Relaxed structures from a DFT study of SiH2OC(CH3)(CHC(CH3)(O)) adsorbed on Ni(111)

They can include metastable forms and reference structures, such as a clean host or a free molecule. Learned potentials proposed many of the starting structures, and made any amorphous part.

A slab (C5H9Ni64O2Si, net moment 37.8 μB), relaxed in rev-vdW-DF2 with the first 32 atoms held:
81
Lattice="9.8909 0 0 -4.9455 8.5658 0 0 0 22.5" pbc="T T F"
Ni 0 0 6
Ni 2.473 0 6
Ni 4.946 0 6
Ni 7.418 0 6
Ni -1.236 2.141 6
Ni 1.236 2.141 6
Ni 3.709 2.141 6
Ni 6.182 2.141 6
Ni -2.473 4.283 6
Ni 0 4.283 6
Ni 2.473 4.283 6
Ni 4.946 4.283 6
Ni -3.709 6.424 6
Ni -1.236 6.424 6
Ni 1.236 6.424 6
Ni 3.709 6.424 6
Ni 0 1.428 8.019
Ni 2.473 1.428 8.019
Ni 4.946 1.428 8.019
Ni 7.418 1.428 8.019
Ni -1.236 3.569 8.019
Ni 1.236 3.569 8.019
Ni 3.709 3.569 8.019
Ni 6.182 3.569 8.019
Ni -2.473 5.71 8.019
Ni 0 5.71 8.019
Ni 2.473 5.71 8.019
Ni 4.946 5.71 8.019
Ni -3.709 7.852 8.019
Ni -1.236 7.852 8.019
Ni 1.236 7.852 8.019
Ni 3.709 7.852 8.019
Ni 1.246 0.723 10.039
Ni 3.717 0.711 10.043
Ni 6.191 0.729 10.025
Ni 8.666 0.728 10.044
Ni -0.004 2.849 10.028
Ni 2.472 2.844 10.048
Ni -1.242 4.992 10.008
Ni 1.244 4.991 10.013
Ni 3.725 4.99 10.024
Ni 6.184 4.991 10.022
Ni 0.014 7.135 10.015
Ni 2.486 7.129 10.005
Ni 4.953 7.159 10.04
Ni 4.935 2.836 10.073
Ni 7.43 2.837 10.076
Ni -2.467 7.159 10.054
Ni -2.463 4.31 12.009
Ni 0.001 4.328 11.982
Ni 2.493 4.321 11.999
Ni 4.947 4.29 12.034
Ni -1.212 6.411 12.008
Ni 1.264 6.41 12.022
Ni 3.728 6.417 12.022
Ni 6.191 6.405 12.023
Ni -4.929 8.542 12.043
Ni 0.058 8.515 12.009
Ni 2.493 8.513 11.997
Ni 3.702 2.114 12.112
Ni 1.211 2.221 12.086
Ni 6.184 2.169 12.137
Ni -2.428 8.507 12.094
Ni -1.204 2.169 12.222
H 5.926 2.452 13.633
O 2.744 1.068 13.689
Si 6.695 0.847 13.868
C 0.361 1.416 13.856
H 0.291 0.302 13.964
C 1.736 1.916 13.998
C -0.885 2.1 14.214
H -0.31 4.212 14.383
O 8.043 1.268 14.801
H 3.229 3.179 14.847
H -1.983 3.828 14.838
H 1.622 3.938 14.836
H 5.805 0.297 14.934
C -0.948 3.46 14.871
C 2.154 2.992 14.972
H -0.653 3.367 15.933
H 1.977 2.638 16.004

A slab (C5H9Ni64O2Si, net moment 37.8 μB), relaxed in rev-vdW-DF2 with the first 32 atoms held:
81
Lattice="9.8909 0 0 -4.9455 8.5658 0 0 0 22.5" pbc="T T F"
Ni 0 0 6
Ni 2.473 0 6
Ni 4.946 0 6
Ni 7.418 0 6
Ni -1.236 2.141 6
Ni 1.236 2.141 6
Ni 3.709 2.141 6
Ni 6.182 2.141 6
Ni -2.473 4.283 6
Ni 0 4.283 6
Ni 2.473 4.283 6
Ni 4.946 4.283 6
Ni -3.709 6.424 6
Ni -1.236 6.424 6
Ni 1.236 6.424 6
Ni 3.709 6.424 6
Ni 0 1.428 8.019
Ni 2.473 1.428 8.019
Ni 4.946 1.428 8.019
Ni 7.418 1.428 8.019
Ni -1.236 3.569 8.019
Ni 1.236 3.569 8.019
Ni 3.709 3.569 8.019
Ni 6.182 3.569 8.019
Ni -2.473 5.71 8.019
Ni 0 5.71 8.019
Ni 2.473 5.71 8.019
Ni 4.946 5.71 8.019
Ni -3.709 7.852 8.019
Ni -1.236 7.852 8.019
Ni 1.236 7.852 8.019
Ni 3.709 7.852 8.019
Ni 1.236 0.702 10.042
Ni 3.7 0.708 10.032
Ni 6.185 0.714 10.013
Ni 8.667 0.707 10.028
Ni 4.946 2.853 9.997
Ni 7.423 2.858 10.017
Ni -1.222 4.99 10.031
Ni 1.253 4.986 10.036
Ni 6.188 5.013 10.023
Ni -2.47 7.146 10.049
Ni 0.009 7.133 10.021
Ni 2.491 7.123 10.043
Ni 4.941 7.13 10.035
Ni 0.028 2.84 10.055
Ni 2.473 2.854 10.057
Ni 3.706 5.003 10.068
Ni 7.37 0.013 11.995
Ni 3.784 2.147 12.002
Ni 6.201 2.138 12.021
Ni 8.625 2.158 12
Ni 5.004 4.247 12.007
Ni -2.456 4.283 12.023
Ni -0.007 4.275 12.034
Ni -1.22 6.41 12.021
Ni 1.217 6.426 12.007
Ni 6.191 6.404 12.035
Ni 0.014 8.558 12.009
Ni 1.235 2.092 12.107
Ni 2.441 4.279 12.134
Ni -2.422 8.564 12.089
Ni 4.853 8.557 12.086
Ni 3.697 6.448 12.22
H 2.077 4.219 13.639
O 1.707 0.749 13.704
Si 3.839 4.071 13.87
C 5.145 7.433 13.857
C 0.463 0.309 13.997
H -3.819 6.813 13.964
C 3.927 6.701 14.213
H 2.394 8.262 14.38
H 8.545 1.245 14.807
O 4.162 5.449 14.8
H 1.879 6.623 14.834
H 0.134 2.229 14.862
H 3.861 3.025 14.937
C 2.719 7.331 14.868
C -0.264 1.211 14.967
H 2.946 7.538 15.931
H -0.074 0.865 15.999

A slab (C5H9Ni64O2Si, net moment 37.5 μB), relaxed in rev-vdW-DF2 with the first 32 atoms held:
81
Lattice="9.8909 0 0 -4.9455 8.5658 0 0 0 22.5" pbc="T T F"
Ni 0 0 6
Ni 2.473 0 6
Ni 4.946 0 6
Ni 7.418 0 6
Ni -1.236 2.141 6
Ni 1.236 2.141 6
Ni 3.709 2.141 6
Ni 6.182 2.141 6
Ni -2.473 4.283 6
Ni 0 4.283 6
Ni 2.473 4.283 6
Ni 4.946 4.283 6
Ni -3.709 6.424 6
Ni -1.236 6.424 6
Ni 1.236 6.424 6
Ni 3.709 6.424 6
Ni 0 1.428 8.019
Ni 2.473 1.428 8.019
Ni 4.946 1.428 8.019
Ni 7.418 1.428 8.019
Ni -1.236 3.569 8.019
Ni 1.236 3.569 8.019
Ni 3.709 3.569 8.019
Ni 6.182 3.569 8.019
Ni -2.473 5.71 8.019
Ni 0 5.71 8.019
Ni 2.473 5.71 8.019
Ni 4.946 5.71 8.019
Ni -3.709 7.852 8.019
Ni -1.236 7.852 8.019
Ni 1.236 7.852 8.019
Ni 3.709 7.852 8.019
Ni 3.708 0.705 10.027
Ni 6.191 0.712 10.014
Ni 8.68 0.703 10.049
Ni 2.461 2.828 10.043
Ni 4.946 2.852 10.023
Ni 7.432 2.856 10.023
Ni -1.232 4.991 10.018
Ni 1.235 4.985 10.016
Ni 3.722 4.987 10.002
Ni 0.001 7.127 10.023
Ni 2.475 7.127 10.019
Ni 4.956 7.133 10.029
Ni 1.243 0.713 10.062
Ni 0.029 2.848 10.085
Ni 6.193 5.019 10.062
Ni -2.467 7.149 10.056
Ni 3.752 2.143 12.016
Ni 6.186 2.131 12.016
Ni 8.627 2.119 12.014
Ni 2.519 4.267 11.993
Ni 4.953 4.261 12.017
Ni 7.41 4.265 12.044
Ni -1.223 6.416 12.03
Ni 1.248 6.419 12.044
Ni 3.675 6.381 11.995
Ni 0.034 8.55 12.005
Ni 2.446 8.551 12.009
Ni 2.549 0.019 12.116
Ni -0.006 4.297 12.114
Ni 6.155 6.412 12.114
Ni 4.882 8.526 12.062
Ni 1.207 2.118 12.26
H -1.259 4.949 12.985
O -4.111 7.637 13.666
Si 1.419 4.635 13.835
C 2.057 1.154 14.017
C -2.954 8.256 14.003
C 0.94 2.044 14.271
H 3.018 1.551 14.366
H 9.236 0.576 14.572
H -1.176 2.29 14.611
H -2.001 6.444 14.686
O 1.29 3.275 14.83
C -0.366 1.588 14.872
H 1.536 5.663 14.921
C -2.067 7.506 14.962
H -1.056 7.936 14.993
H -0.248 1.62 15.972
H -2.507 7.572 15.975

A slab (C5H9Ni64O2Si, net moment 37.1 μB), relaxed in rev-vdW-DF2 with the first 32 atoms held:
81
Lattice="9.8909 0 0 -4.9455 8.5658 0 0 0 22.5" pbc="T T F"
Ni 0 0 6
Ni 2.473 0 6
Ni 4.946 0 6
Ni 7.418 0 6
Ni -1.236 2.141 6
Ni 1.236 2.141 6
Ni 3.709 2.141 6
Ni 6.182 2.141 6
Ni -2.473 4.283 6
Ni 0 4.283 6
Ni 2.473 4.283 6
Ni 4.946 4.283 6
Ni -3.709 6.424 6
Ni -1.236 6.424 6
Ni 1.236 6.424 6
Ni 3.709 6.424 6
Ni 0 1.428 8.019
Ni 2.473 1.428 8.019
Ni 4.946 1.428 8.019
Ni 7.418 1.428 8.019
Ni -1.236 3.569 8.019
Ni 1.236 3.569 8.019
Ni 3.709 3.569 8.019
Ni 6.182 3.569 8.019
Ni -2.473 5.71 8.019
Ni 0 5.71 8.019
Ni 2.473 5.71 8.019
Ni 4.946 5.71 8.019
Ni -3.709 7.852 8.019
Ni -1.236 7.852 8.019
Ni 1.236 7.852 8.019
Ni 3.709 7.852 8.019
Ni 1.254 0.706 10.027
Ni 3.713 0.708 10.024
Ni 6.167 0.704 10.013
Ni 8.669 0.711 10
Ni 7.422 2.84 10.024
Ni 0.011 2.853 10.025
Ni 2.485 2.868 10.04
Ni -1.226 5.002 10.022
Ni 1.251 5.006 10.04
Ni 3.72 5.003 10.036
Ni 6.185 4.992 10.034
Ni 2.466 7.133 10.034
Ni 4.939 7.129 10.046
Ni 4.953 2.865 10.059
Ni -2.486 7.12 10.062
Ni 0.022 7.127 10.063
Ni 0.022 0.033 11.998
Ni 7.458 0.042 11.985
Ni -1.202 2.137 12.03
Ni 1.253 2.131 12.024
Ni 3.707 2.127 12.022
Ni 6.204 2.109 12.045
Ni -2.415 4.237 11.995
Ni 0.01 4.263 12.003
Ni 2.491 4.254 12.043
Ni -1.225 6.39 12.046
Ni 5 4.216 12.084
Ni 6.191 6.38 12.112
Ni 3.682 6.496 12.082
Ni -2.483 8.555 12.051
Ni -0.018 8.56 12.111
Ni 1.246 6.394 12.231
H -1.235 7.828 12.986
O 5.235 5.381 13.665
Si 6.289 0.332 13.83
C 2.844 5.634 13.836
H 2.836 4.51 13.905
C 4.192 6.185 13.996
C 1.559 6.229 14.222
H 0.562 4.319 14.54
H -4.407 7.76 14.666
O 1.545 7.504 14.779
C 0.568 5.343 14.944
H -0.447 5.759 14.873
H 6.268 1.316 14.961
C 4.564 7.251 14.99
H 3.77 7.984 15.145
H 0.85 5.303 16.013
H 4.774 6.753 15.955

A slab (C5H9Ni64O2Si, net moment 38.1 μB), relaxed in rev-vdW-DF2 with the first 32 atoms held:
81
Lattice="9.8909 0 0 -4.9455 8.5658 0 0 0 22.5" pbc="T T F"
Ni 0 0 6
Ni 2.473 0 6
Ni 4.946 0 6
Ni 7.418 0 6
Ni -1.236 2.141 6
Ni 1.236 2.141 6
Ni 3.709 2.141 6
Ni 6.182 2.141 6
Ni -2.473 4.283 6
Ni 0 4.283 6
Ni 2.473 4.283 6
Ni 4.946 4.283 6
Ni -3.709 6.424 6
Ni -1.236 6.424 6
Ni 1.236 6.424 6
Ni 3.709 6.424 6
Ni 0 1.428 8.019
Ni 2.473 1.428 8.019
Ni 4.946 1.428 8.019
Ni 7.418 1.428 8.019
Ni -1.236 3.569 8.019
Ni 1.236 3.569 8.019
Ni 3.709 3.569 8.019
Ni 6.182 3.569 8.019
Ni -2.473 5.71 8.019
Ni 0 5.71 8.019
Ni 2.473 5.71 8.019
Ni 4.946 5.71 8.019
Ni -3.709 7.852 8.019
Ni -1.236 7.852 8.019
Ni 1.236 7.852 8.019
Ni 3.709 7.852 8.019
Ni 1.254 0.712 10.034
Ni 6.184 0.716 10.037
Ni 8.664 0.722 10.031
Ni 4.952 2.841 10.045
Ni -0.02 2.851 10.018
Ni 2.496 2.856 10.001
Ni -1.234 4.99 10.031
Ni 1.239 4.986 10.013
Ni 3.714 4.988 10.02
Ni 6.195 4.988 10.022
Ni 0.006 7.149 10.05
Ni 2.479 7.134 10.02
Ni 4.954 7.134 10.016
Ni 3.708 0.709 10.065
Ni 7.407 2.832 10.093
Ni -2.465 7.159 10.062
Ni 1.251 2.18 11.947
Ni -2.478 4.293 12.03
Ni 2.483 4.293 12.018
Ni 4.952 4.304 12.006
Ni -1.226 6.402 12.018
Ni 1.259 6.387 12.016
Ni 3.724 6.404 12.019
Ni 6.189 6.408 12.016
Ni 2.524 8.506 11.998
Ni 4.956 8.526 11.988
Ni 6.164 2.136 12.136
Ni 3.655 2.173 12.101
Ni 0.015 4.295 12.054
Ni 0.063 8.499 12.068
Ni 2.444 0.012 12.203
Ni 8.643 2.098 12.158
O 5.245 1.157 13.62
H 8.47 1.899 13.704
Si 0.124 2.708 13.833
C 3.994 1.607 13.981
C 3.058 0.474 14.182
H -1.381 8.078 14.345
C 1.726 0.509 14.614
H 4.727 3.527 14.632
O 1.056 1.653 14.826
H 4.956 7.791 14.815
H -0.189 3.676 14.929
H -3.364 6.938 14.916
C 4.014 2.758 14.961
H 3.023 3.212 15.076
C -3.898 7.862 15.175
H 4.341 2.375 15.947
H -3.937 7.965 16.274
